Relaxed structures: Pca21 ZrO2(210) on Pmc21 ScAlN2(100) [wurtzite (11-20)]

1 cell of ZrO2(210) on 2 of ScAlN2(100), with [001] along [001]; the film is strained by +3.6% and −3.0% in the plane and −0.2% along its normal. The learned potential PET-MAD placed the film on the substrate, for up to three pairs of terminations. DFT then relaxed up to 6 Å on each side of the interface, with the rest of the substrate held and the rest of the film rigid, and the same atoms of each slab alone.

The interface (24 Al, 48 N, 64 O, 24 Sc and 32 Zr atoms), relaxed in r2SCAN+rVV10:
192
Lattice="4.9339 0 0 0 11.8311 0 0 0 51.2" pbc="T T F"
Sc 2.434 1.011 6.651
Sc 4.901 4.91 6.652
Sc 2.434 6.927 6.651
Sc 4.901 10.825 6.652
N 4.542 0.983 6.787
N 2.078 4.938 6.787
N 4.542 6.899 6.787
N 2.078 10.853 6.787
Al 0.052 1.985 8.331
N 1.951 2.125 8.289
N 4.422 3.794 8.289
Al 2.521 3.933 8.33
Al 0.052 7.901 8.331
N 1.951 8.04 8.289
N 4.422 9.71 8.289
Al 2.521 9.849 8.33
Sc 2.454 1.039 9.991
N 4.621 1.086 10.017
N 2.154 4.832 10.018
Sc 4.924 4.878 9.993
Sc 2.454 6.955 9.991
N 4.621 7.002 10.017
N 2.154 10.748 10.018
Sc 4.924 10.793 9.993
Al 0.092 2.013 11.655
N 1.97 2.132 11.655
N 4.437 3.784 11.655
Al 2.559 3.903 11.655
Al 0.092 7.928 11.655
N 1.97 8.047 11.655
N 4.437 9.7 11.655
Al 2.559 9.818 11.655
Sc 2.464 1.038 13.316
N 4.626 1.085 13.316
N 2.159 4.83 13.316
Sc 4.931 4.878 13.316
Sc 2.464 6.953 13.316
N 4.626 7.001 13.316
N 2.159 10.746 13.316
Sc 4.931 10.793 13.316
Al 0.092 2.013 14.977
N 1.97 2.132 14.977
N 4.437 3.784 14.977
Al 2.559 3.903 14.977
Al 0.092 7.928 14.977
N 1.97 8.047 14.977
N 4.437 9.7 14.977
Al 2.559 9.818 14.977
Sc 2.464 1.038 16.638
N 4.626 1.085 16.638
N 2.159 4.83 16.638
Sc 4.931 4.878 16.638
Sc 2.464 6.953 16.638
N 4.626 7.001 16.638
N 2.159 10.746 16.638
Sc 4.931 10.793 16.638
Al 0.092 2.013 18.299
N 1.97 2.132 18.299
N 4.437 3.784 18.299
Al 2.559 3.903 18.299
Al 0.092 7.928 18.299
N 1.97 8.047 18.299
N 4.437 9.7 18.299
Al 2.559 9.818 18.299
Sc 2.464 1.038 19.96
N 4.626 1.085 19.96
N 2.159 4.83 19.96
Sc 4.931 4.878 19.96
Sc 2.464 6.953 19.96
N 4.626 7.001 19.96
N 2.159 10.746 19.96
Sc 4.931 10.793 19.96
Al 0.093 7.935 21.543
Al 0.102 2.021 21.635
N 1.984 2.128 21.626
N 4.434 3.803 21.646
Al 2.548 3.899 21.586
N 1.975 8.042 21.633
N 4.463 9.71 21.638
Al 2.574 9.831 21.608
N 2.08 4.877 23.184
N 4.56 6.941 23.152
N 2.186 10.806 23.213
N 4.654 1.107 23.297
Sc 2.426 6.948 23.321
Sc 0.038 10.875 23.298
Sc 2.493 1.094 23.362
Sc 4.847 4.809 23.395
Al 0.106 8.154 24.397
Al 2.433 3.909 24.703
Al 2.646 9.869 24.769
N 1.846 8.167 24.894
N 4.466 9.735 24.928
Al 0.158 1.975 24.97
N 1.97 2.171 24.981
N 4.273 3.673 25.038
O 2.031 4.571 26.35
O 2.217 10.578 26.383
O 4.499 1.203 26.575
Zr 3.27 2.996 27.004
Zr 1.193 8.767 26.979
O 0.001 7.103 27.384
O 2.443 7.165 27.364
O 2.219 1.361 27.619
Zr 3.532 11.477 27.648
O 4.496 9.675 27.882
Zr 1.287 5.559 27.988
O 4.516 4.231 28.075
O 2.049 9.119 28.849
O 2.104 3.642 28.943
Zr 3.698 7.748 28.886
Zr 1.291 1.673 29.34
O 2.554 11.69 29.528
O 2.521 6.148 29.701
O 0.082 11.77 29.653
O 0.054 6.085 29.82
O 4.394 2.368 30.049
Zr 3.779 4.38 30.096
Zr 1.251 10.108 30.406
O 4.431 8.938 30.457
Zr 3.766 0.53 31.229
O 2.005 1.774 31.225
Zr 1.292 6.375 31.509
O 1.948 8.334 31.514
O 2.484 4.569 31.79
O 0.033 4.51 32
O 2.501 10.846 31.974
O 0.024 10.74 32.164
O 4.405 7.017 32.432
Zr 3.749 8.976 32.463
Zr 1.268 2.937 32.745
O 4.415 1.76 32.76
O 1.948 6.418 33.545
Zr 3.734 5.244 33.562
Zr 1.282 11.035 33.843
O 1.936 1.164 33.873
O 2.492 9.268 34.143
O 2.501 3.669 34.309
O 0.033 9.164 34.334
O 0.024 3.564 34.498
Zr 3.749 1.799 34.798
O 4.405 11.671 34.766
O 4.415 6.414 35.094
Zr 1.268 7.592 35.079
Zr 3.734 9.898 35.896
O 1.948 11.072 35.88
Zr 1.282 3.858 36.177
O 1.936 5.818 36.208
O 2.492 2.091 36.478
O 2.501 8.324 36.643
O 0.033 1.988 36.669
O 0.024 8.218 36.833
O 4.405 4.495 37.101
Zr 3.749 6.454 37.132
Zr 1.268 0.415 37.414
O 4.415 11.069 37.429
Zr 3.734 2.721 38.23
O 1.948 3.896 38.215
Zr 1.282 8.513 38.512
O 1.936 10.473 38.542
O 2.492 6.746 38.812
O 2.501 1.147 38.978
O 0.033 6.642 39.003
O 0.024 1.042 39.167
O 4.422 9.147 39.444
Zr 3.767 11.082 39.464
Zr 1.194 5.019 39.722
O 4.379 3.863 39.801
Zr 3.676 7.35 40.522
O 2.003 8.593 40.534
Zr 1.351 1.264 40.818
O 1.929 3.235 40.836
O 2.559 11.393 41.129
O 2.404 5.777 41.237
O 0.09 11.339 41.365
O 4.85 5.739 41.492
Zr 3.556 4.061 41.872
O 4.652 2.11 42.024
O 4.62 8.382 42.052
Zr 1.344 9.781 42.121
O 2.147 1.38 42.863
Zr 3.842 0.081 43.059
Zr 1.057 6.004 43.172
O 2.158 7.804 43.177
O 2.173 4.326 43.476
O 4.661 4.281 43.59
O 2.633 10.359 43.557
Zr 0.801 2.606 43.734
O 0.121 10.243 43.782
Zr 3.877 8.588 43.892
O 4.826 6.971 44.524
O 4.598 1.229 44.553

The strained slab of Pca21 ZrO2(210) alone (64 O and 32 Zr atoms), relaxed in r2SCAN+rVV10:
96
Lattice="4.9339 0 0 0 11.8311 0 0 0 32" pbc="T T F"
O 2.154 4.436 6.94
O 2.376 10.515 6.971
Zr 1.424 8.893 7.583
Zr 3.28 3.043 7.744
O 2.607 7.247 7.704
O 2.203 1.374 7.901
O 0.18 7.123 7.929
O 4.652 1.321 8.015
O 4.643 9.677 8.318
Zr 3.532 11.475 8.314
Zr 1.391 5.569 8.425
O 4.632 4.264 8.622
Zr 3.825 7.705 9.362
O 2.167 9.106 9.428
O 2.204 3.546 9.456
Zr 1.102 1.594 9.612
O 2.399 11.75 10.004
O 2.577 6.151 10.118
O 4.882 11.705 10.255
O 0.111 6.089 10.354
O 4.401 2.416 10.645
Zr 3.833 4.39 10.66
O 4.481 8.892 10.957
Zr 1.22 10.131 10.962
O 1.92 1.794 11.689
Zr 3.668 0.634 11.762
Zr 1.316 6.4 12.018
O 1.968 8.336 12.044
O 2.502 4.609 12.29
O 0.046 4.503 12.516
O 2.514 10.839 12.491
O 0.037 10.733 12.68
O 4.417 7.01 12.948
Zr 3.761 8.968 12.98
O 4.428 1.752 13.276
Zr 1.28 2.93 13.261
Zr 3.747 5.237 14.078
O 1.961 6.411 14.062
O 1.948 1.157 14.39
Zr 1.295 11.028 14.359
O 2.504 9.261 14.659
O 2.514 3.662 14.825
O 0.046 9.157 14.851
O 0.037 3.557 15.015
Zr 3.761 1.792 15.314
O 4.417 11.664 15.283
O 4.428 6.407 15.611
Zr 1.28 7.585 15.595
Zr 3.747 9.891 16.412
O 1.961 11.065 16.396
Zr 1.295 3.851 16.694
O 1.948 5.811 16.724
O 2.504 2.084 16.994
O 0.046 1.981 17.185
O 2.514 8.317 17.16
O 0.037 8.211 17.349
O 4.417 4.488 17.617
Zr 3.761 6.446 17.649
Zr 1.28 0.408 17.93
O 4.428 11.061 17.945
Zr 3.747 2.714 18.747
O 1.961 3.889 18.731
Zr 1.295 8.506 19.028
O 1.948 10.466 19.059
O 2.504 6.739 19.328
O 2.514 1.14 19.494
O 0.046 6.635 19.52
O 0.037 1.035 19.684
O 4.434 9.14 19.96
Zr 3.78 11.075 19.98
Zr 1.206 5.012 20.238
O 4.392 3.856 20.317
Zr 3.689 7.343 21.038
O 2.016 8.586 21.05
Zr 1.364 1.257 21.334
O 1.942 3.228 21.353
O 2.571 11.385 21.646
O 2.416 5.77 21.754
O 0.103 11.332 21.881
O 4.863 5.732 22.008
Zr 3.569 4.053 22.388
O 4.665 2.103 22.54
O 4.633 8.375 22.568
Zr 1.357 9.774 22.637
O 2.159 1.373 23.38
Zr 3.855 0.074 23.575
Zr 1.069 5.997 23.689
O 2.17 7.797 23.694
O 2.185 4.319 23.993
O 4.673 4.274 24.106
O 2.646 10.352 24.074
Zr 0.813 2.599 24.25
O 0.134 10.236 24.298
Zr 3.89 8.581 24.408
O 4.839 6.964 25.04
O 4.611 1.222 25.069

The interface (24 Al, 48 N, 64 O, 24 Sc and 32 Zr atoms), relaxed in r2SCAN+rVV10:
192
Lattice="4.9339 0 0 0 11.8311 0 0 0 51.2" pbc="T T F"
N 1.918 2.082 6.713
N 4.385 3.836 6.713
N 1.918 7.997 6.713
N 4.385 9.751 6.713
Al 0.166 2.229 7.022
Al 2.633 3.689 7.022
Al 0.166 8.144 7.022
Al 2.633 9.604 7.022
Sc 2.455 1.004 8.33
Sc 4.923 4.914 8.331
Sc 2.455 6.919 8.33
Sc 4.923 10.83 8.331
N 4.599 1.103 8.417
N 2.132 4.816 8.416
N 4.599 7.018 8.417
N 2.132 10.731 8.416
N 1.971 2.114 10.02
N 4.437 3.802 10.019
N 1.971 8.029 10.02
N 4.437 9.717 10.019
Al 0.088 2.025 10.071
Al 2.554 3.891 10.07
Al 0.088 7.941 10.071
Al 2.554 9.806 10.07
Sc 2.464 1.038 11.698
N 4.626 1.085 11.698
N 2.159 4.83 11.698
Sc 4.931 4.878 11.698
Sc 2.464 6.953 11.698
N 4.626 7.001 11.698
N 2.159 10.746 11.698
Sc 4.931 10.793 11.698
Al 0.092 2.013 13.359
N 1.97 2.132 13.359
N 4.437 3.784 13.359
Al 2.559 3.903 13.359
Al 0.092 7.928 13.359
N 1.97 8.047 13.359
N 4.437 9.7 13.359
Al 2.559 9.818 13.359
Sc 2.464 1.038 15.02
N 4.626 1.085 15.02
N 2.159 4.83 15.02
Sc 4.931 4.878 15.02
Sc 2.464 6.953 15.02
N 4.626 7.001 15.02
N 2.159 10.746 15.02
Sc 4.931 10.793 15.02
Al 0.092 2.013 16.681
N 1.97 2.132 16.681
N 4.437 3.784 16.681
Al 2.559 3.903 16.681
Al 0.092 7.928 16.681
N 1.97 8.047 16.681
N 4.437 9.7 16.681
Al 2.559 9.818 16.681
Sc 2.464 1.038 18.342
N 4.626 1.085 18.342
N 2.159 4.83 18.342
Sc 4.931 4.878 18.342
Sc 2.464 6.953 18.342
N 4.626 7.001 18.342
N 2.159 10.746 18.342
Sc 4.931 10.793 18.342
Al 0.092 2.013 20.003
N 1.97 2.132 20.003
N 4.437 3.784 20.003
Al 2.559 3.903 20.003
Al 0.092 7.928 20.003
N 1.97 8.047 20.003
N 4.437 9.7 20.003
Al 2.559 9.818 20.003
N 4.582 1.097 21.647
Sc 4.924 4.912 21.639
N 2.143 10.75 21.593
Sc 2.422 1.029 21.694
N 2.144 4.862 21.659
Sc 2.475 6.989 21.683
N 4.645 7.022 21.672
Sc 4.923 10.8 21.666
Al 4.931 2.044 23.269
N 4.39 3.836 23.309
Al 2.511 3.921 23.315
Al 0.166 7.973 23.321
N 4.436 9.725 23.34
Al 2.55 9.872 23.273
N 1.884 2.173 23.35
N 2.049 8.053 23.404
N 1.981 10.985 24.643
N 4.479 1.168 24.906
N 4.819 6.971 24.931
N 2.18 4.864 25.016
Sc 4.883 4.875 24.951
Sc 2.734 6.915 25.022
Sc 4.895 10.839 25.029
Sc 2.12 1.077 25.052
O 4.375 9.33 26.381
O 4.931 3.698 26.599
O 2.34 2.525 26.848
Zr 4.269 1.775 26.888
Zr 0.653 7.811 26.994
O 2.535 6.613 27.098
Zr 1.794 4.498 27.173
O 0.319 11.734 27.218
O 0.168 5.956 27.526
O 2.847 0.206 27.607
O 1.951 9.148 27.993
Zr 3.788 10.293 28.04
O 4.87 1.937 28.869
O 4.604 8.249 28.859
Zr 1.393 0.451 28.972
Zr 3.896 6.226 29.148
O 2.647 4.503 29.34
O 0.162 4.569 29.591
O 0.14 10.782 29.672
O 2.617 10.673 29.874
O 2.105 7.011 30.011
Zr 1.432 8.941 30.063
O 2.223 1.754 30.333
Zr 3.954 2.966 30.352
Zr 1.425 5.208 31.101
O 4.615 6.493 31.113
O 4.643 1.139 31.448
Zr 3.924 11.02 31.49
O 0.193 9.237 31.743
O 0.213 3.66 31.92
O 2.679 9.156 31.945
O 2.67 3.555 32.109
Zr 1.461 1.79 32.409
O 2.117 11.663 32.377
O 2.128 6.405 32.705
Zr 3.914 7.583 32.69
Zr 1.446 9.889 33.507
O 4.594 11.064 33.491
Zr 3.928 3.85 33.788
O 4.582 5.809 33.819
O 0.204 2.083 34.089
O 2.679 1.979 34.28
O 0.213 8.315 34.254
O 2.67 8.21 34.444
O 2.117 4.486 34.712
Zr 1.461 6.445 34.743
Zr 3.914 0.407 35.025
O 2.128 11.06 35.04
Zr 1.446 2.713 35.841
O 4.594 3.887 35.825
Zr 3.928 8.504 36.123
O 4.582 10.464 36.153
O 0.204 6.737 36.423
O 0.213 1.139 36.589
O 2.679 6.634 36.614
O 2.67 1.033 36.778
O 2.117 9.141 37.046
Zr 1.461 11.099 37.078
O 2.128 3.883 37.374
Zr 3.914 5.061 37.359
Zr 1.446 7.367 38.176
O 4.594 8.542 38.16
Zr 3.928 1.328 38.457
O 4.582 3.288 38.488
O 0.204 11.392 38.758
O 0.213 5.793 38.923
O 2.679 11.288 38.949
O 2.67 5.688 39.113
O 2.134 1.961 39.389
Zr 1.479 3.897 39.409
O 2.091 8.509 39.746
Zr 3.84 9.665 39.667
Zr 1.388 0.165 40.467
O 4.649 1.408 40.48
Zr 3.998 5.91 40.763
O 4.576 7.881 40.782
O 0.271 4.207 41.075
O 0.116 10.423 41.183
O 2.736 4.154 41.31
O 2.562 10.385 41.437
Zr 1.268 8.706 41.817
O 2.332 1.197 41.997
O 2.364 6.755 41.969
Zr 3.99 2.596 42.066
O 4.793 6.026 42.809
Zr 1.555 4.727 43.004
O 4.804 0.619 43.123
Zr 3.703 10.65 43.118
O 4.819 8.972 43.422
O 0.346 3.174 43.503
O 2.373 8.927 43.535
O 2.767 3.058 43.727
Zr 3.447 7.252 43.679
Zr 1.589 1.403 43.837
O 2.311 5.875 44.498
O 2.538 11.617 44.469
